Relaxed structures from a DFT study of the aqueous equilibrium [Pb(H2O)6]²⁺ + CH2N5⁻ ⇌ [Pb(CH2N5)(H2O)4]⁺ + 2 H2O; ligand, in any protonation state: 5-aminotetrazolate

They can include metastable forms and fragments. Learned potentials proposed many of the starting structures.

A dissolved species (1 C, 10 H, 5 N, 4 O and 1 Pb atoms, charge +1, singlet), relaxed in B3LYP-D4 in a continuum of water:
21
pbc="F F F"
Pb -0.303 1.613 -1.508
N 0.141 -2.284 2.725
C 0.392 -1.655 1.533
N -0.194 -0.517 1.133
N 0.295 -0.32 -0.096
N 1.122 -1.268 -0.427
N 1.214 -2.139 0.578
H -0.214 -1.686 3.467
H 0.864 -2.928 3.036
O 1.723 2.418 -0.076
O 1.49 0.15 -2.76
O -1.485 1.862 0.805
O -2.144 -0.189 -1.997
H 1.734 3.385 0.012
H 1.678 2.086 0.835
H 1.116 -0.237 -3.568
H 1.584 -0.602 -2.126
H -2.449 1.805 0.707
H -1.208 1.005 1.221
H -2.375 -0.716 -1.214
H -2.98 0.217 -2.28

A dissolved species (1 C, 8 H, 5 N, 3 O and 1 Pb atoms, charge +1, singlet), relaxed in B3LYP-D4 in a continuum of water:
18
pbc="F F F"
Pb -1.073 1.605 -0.149
N 1.471 -0.755 -1.859
C 1.563 -0.695 -0.476
N 0.895 0.195 0.275
N 1.202 -0.109 1.55
N 1.999 -1.131 1.562
N 2.256 -1.529 0.302
H 2.043 -1.501 -2.255
H 1.693 0.132 -2.315
O -0.624 1.725 2.402
O -2.299 -0.299 0.88
O -1.301 -0.206 -1.984
H 0.128 1.082 2.454
H -0.251 2.586 2.651
H -2.817 -0.036 1.659
H -2.934 -0.703 0.266
H -1.561 0.202 -2.826
H -0.39 -0.563 -2.137

A dissolved species (1 C, 6 H, 5 N, 2 O and 1 Pb atoms, charge +1, singlet), relaxed in B3LYP-D4 in a continuum of water:
15
pbc="F F F"
Pb -0.321 2.703 -0.74
N 1.328 -2.466 0.989
C 1.069 -1.123 1.08
N 1.122 -0.415 2.23
N 0.744 0.82 1.904
N 0.477 0.852 0.63
N 0.666 -0.353 0.063
H 1.917 -2.844 1.727
H 1.574 -2.802 0.062
O -2.498 1.638 -0.227
O 0.057 0.811 -2.261
H -2.463 0.666 -0.265
H -3.2 1.896 -0.85
H -0.749 0.535 -2.728
H 0.278 0.081 -1.615

A dissolved species (1 C, 8 H, 5 N, 3 O and 1 Pb atoms, charge +1, singlet), relaxed in B3LYP-D4 in a continuum of water:
18
pbc="F F F"
Pb -1.851 0.499 0.274
N 1.672 1.649 -0.839
C 1.66 0.642 0.116
N 0.547 0.225 0.74
N 0.939 -0.787 1.536
N 2.214 -0.976 1.386
N 2.708 -0.09 0.501
H 1.272 2.527 -0.499
H 2.605 1.816 -1.214
O -1.612 -1.727 -0.811
O -0.771 0.907 -2.053
O -1.669 -1.247 2.169
H -1.843 -1.706 -1.755
H -2.183 -2.407 -0.416
H 0.154 1.214 -1.875
H -1.205 1.649 -2.502
H -1.955 -0.873 3.018
H -0.682 -1.318 2.225

A dissolved species (1 C, 8 H, 5 N, 3 O and 1 Pb atoms, charge +1, singlet), relaxed in B3LYP-D4 in a continuum of water:
18
pbc="F F F"
Pb -1.896 0.545 -0.006
N 1.229 -1.47 -0.719
C 1.487 -0.229 -0.168
N 0.525 0.609 0.254
N 1.165 1.729 0.643
N 2.438 1.573 0.456
N 2.685 0.35 -0.051
H 0.551 -2.014 -0.181
H 2.072 -2.006 -0.916
O -0.991 -0.413 -2.195
O -1.288 -1.726 1.038
O -1.254 2.984 0.79
H -0.184 -0.938 -1.974
H -1.613 -1.045 -2.591
H -2.043 -2.337 1.073
H -0.991 -1.637 1.96
H -0.282 2.851 0.915
H -1.611 3.175 1.673

A dissolved species (1 C, 12 H, 5 N, 5 O and 1 Pb atoms, charge +1, singlet), relaxed in B3LYP-D4 in a continuum of water:
24
pbc="F F F"
Pb 0.028 -0.196 -1.549
N -1.872 0.296 1.731
C -0.522 0.056 1.889
N 0.345 -0.018 0.866
N 1.533 -0.325 1.421
N 1.385 -0.436 2.704
N 0.103 -0.2 3.043
H -2.071 1.03 1.045
H -2.364 0.443 2.61
O 2.647 -0.563 -1.065
O 1.07 2.334 -1.216
O -2.214 -1.332 -0.622
O -1.673 1.806 -0.837
O 0.545 -2.737 -0.934
H 2.581 -0.497 -0.079
H 3.146 0.222 -1.341
H 1.584 2.654 -1.975
H 1.685 2.366 -0.466
H -2.027 -2.274 -0.487
H -2.323 -0.962 0.284
H -0.989 2.493 -0.941
H -2.345 2.004 -1.507
H 1.512 -2.824 -0.946
H 0.234 -3.339 -1.628

A dissolved species (1 C, 6 H, 5 N, 2 O and 1 Pb atoms, charge +1, singlet), relaxed in B3LYP-D4 in a continuum of water:
15
pbc="F F F"
Pb -1.468 1.796 -0.314
N 0.971 -1.113 -0.188
C -0.273 -1.377 0.38
N -1.208 -0.432 0.584
N -2.282 -1.077 1.083
N -2.001 -2.341 1.161
N -0.742 -2.571 0.731
H 1.515 -1.965 -0.327
H 1.52 -0.445 0.357
O 0.632 2.243 0.932
O -0.014 0.756 -1.998
H 1.419 1.916 0.463
H 0.782 3.197 1.047
H 0.637 1.378 -2.362
H 0.51 0.036 -1.549

A dissolved species (1 C, 6 H, 5 N, 2 O and 1 Pb atoms, charge +1, singlet), relaxed in B3LYP-D4 in a continuum of water:
15
pbc="F F F"
Pb -0.054 -2.507 0.129
N 0.703 1.179 0.782
C -0.571 0.931 0.492
N -1.116 -0.277 0.256
N -2.423 -0.082 -0.028
N -2.716 1.159 0.023
N -1.578 1.82 0.347
H 0.995 2.117 1.036
H 1.311 0.356 0.949
O 0.62 -1.473 -2.087
O 1.624 -1.384 1.078
H -1.566 2.835 0.452
H 1.184 -2.068 -2.609
H 1.162 -0.678 -1.94
H 2.426 -1.928 1.12

A dissolved species with 12 outer waters (1 C, 34 H, 5 N, 16 O and 1 Pb atoms, charge +1, singlet), relaxed in B3LYP-D4 in a continuum of water:
57
pbc="F F F"
Pb -0.517 2.063 -0.983
N 0.634 -1.818 3.151
C 0.825 -1.064 2.017
N 0.229 0.114 1.784
N 0.613 0.429 0.539
N 1.387 -0.489 0.051
N 1.556 -1.453 0.956
H 0.403 -1.279 3.984
H 1.364 -2.507 3.327
O 1.07 3.671 0.18
O 1.473 0.928 -2.264
O -1.851 2.03 1.292
O -1.907 -0.156 -1.36
H 0.624 3.909 1.033
H 1.927 3.238 0.426
H 1.178 0.448 -3.08
H 1.669 0.213 -1.61
H -2.708 1.62 1.02
H -1.373 1.327 1.781
H -1.643 -1.056 -1.023
H -2.019 -0.254 -2.34
O -1.424 -2.654 -0.485
H -1.608 -2.752 0.482
H -0.535 -3.046 -0.613
O 1.223 -3.612 -0.733
H 1.462 -4.498 -0.424
H 1.521 -2.98 -0.031
O -1.943 -2.913 2.213
H -2.581 -2.183 2.398
H -1.104 -2.634 2.638
O -3.911 0.565 0.284
H -4.723 0.869 -0.148
H -3.293 0.265 -0.435
O 0.658 -0.641 -4.328
H 1.056 -0.507 -5.202
H 1.003 -1.517 -4.005
O -3.801 -0.908 2.61
H -3.527 -0.266 3.282
H -3.88 -0.385 1.778
O 0.825 2.056 3.847
H 0.363 1.805 4.661
H 0.555 1.38 3.186
O -2.044 -0.335 -4.065
H -1.087 -0.5 -4.25
H -2.508 -1.117 -4.399
O 1.592 -3.005 -3.392
H 2.538 -3.106 -3.58
H 1.5 -3.201 -2.428
O -0.383 4.134 2.464
H -1.115 3.598 2.097
H 0.068 3.494 3.063
O 3.45 2.422 0.651
H 3.72 2.34 -0.298
H 4.12 2.992 1.057
O 3.92 2.151 -2.043
H 3.924 3.015 -2.483
H 3.038 1.758 -2.253

A dissolved species with 12 outer waters (1 C, 36 H, 5 N, 17 O and 1 Pb atoms, charge +1, singlet), relaxed in B3LYP-D4 in a continuum of water:
60
pbc="F F F"
Pb -0.572 1.141 -0.364
N -1.9 -3.726 2.502
C -1.156 -2.747 1.912
N -1.657 -1.616 1.389
N -0.58 -0.992 0.888
N 0.496 -1.684 1.081
N 0.182 -2.811 1.734
H -2.812 -3.445 2.853
H -1.395 -4.364 3.11
O 0.911 1.801 1.69
O 1.813 -0.004 -0.707
O -2.161 2.226 1.489
O -3.087 -0.072 -0.554
H 1.839 1.908 1.37
H 0.596 2.703 1.942
H 1.969 -0.334 -1.631
H 1.683 -0.789 -0.132
H -3.059 2.291 1.098
H -2.244 1.574 2.237
H -2.979 -0.679 0.206
H -3.736 0.608 -0.275
O -0.973 -0.833 -2.228
H -1.937 -0.748 -2.124
H -0.728 -0.382 -3.072
O -0.411 4.119 2.344
H -1.181 3.592 2.018
H -0.308 4.844 1.709
O 3.403 1.827 0.5
H 2.951 1.152 -0.066
H 3.473 2.619 -0.055
O -2.298 0.339 3.433
H -1.353 0.33 3.733
H -2.332 -0.399 2.792
O -0.073 -3.389 -1.752
H 0.158 -3.438 -0.812
H -0.397 -2.466 -1.891
O 2.32 -0.721 -3.269
H 1.531 -0.418 -3.771
H 2.338 -1.708 -3.341
O 1.443 -2.219 4.231
H 1.142 -2.607 3.379
H 2.41 -2.266 4.198
O 2.164 -3.451 -3.329
H 2.883 -3.902 -2.861
H 1.382 -3.507 -2.722
O 0.375 0.387 4.043
H 0.677 0.807 3.207
H 0.792 -0.503 4.071
O -4.661 2.097 0.262
H -4.923 2.74 -0.416
H -5.441 1.991 0.828
O 3.673 1.678 -3.057
H 3.356 0.749 -3.13
H 4.045 1.742 -2.163
O 1.174 2.817 -3.336
H 0.822 3.063 -2.467
H 2.089 2.484 -3.161
O 0.075 0.533 -4.316
H 0.392 1.423 -4.011
H -0.2 0.634 -5.239
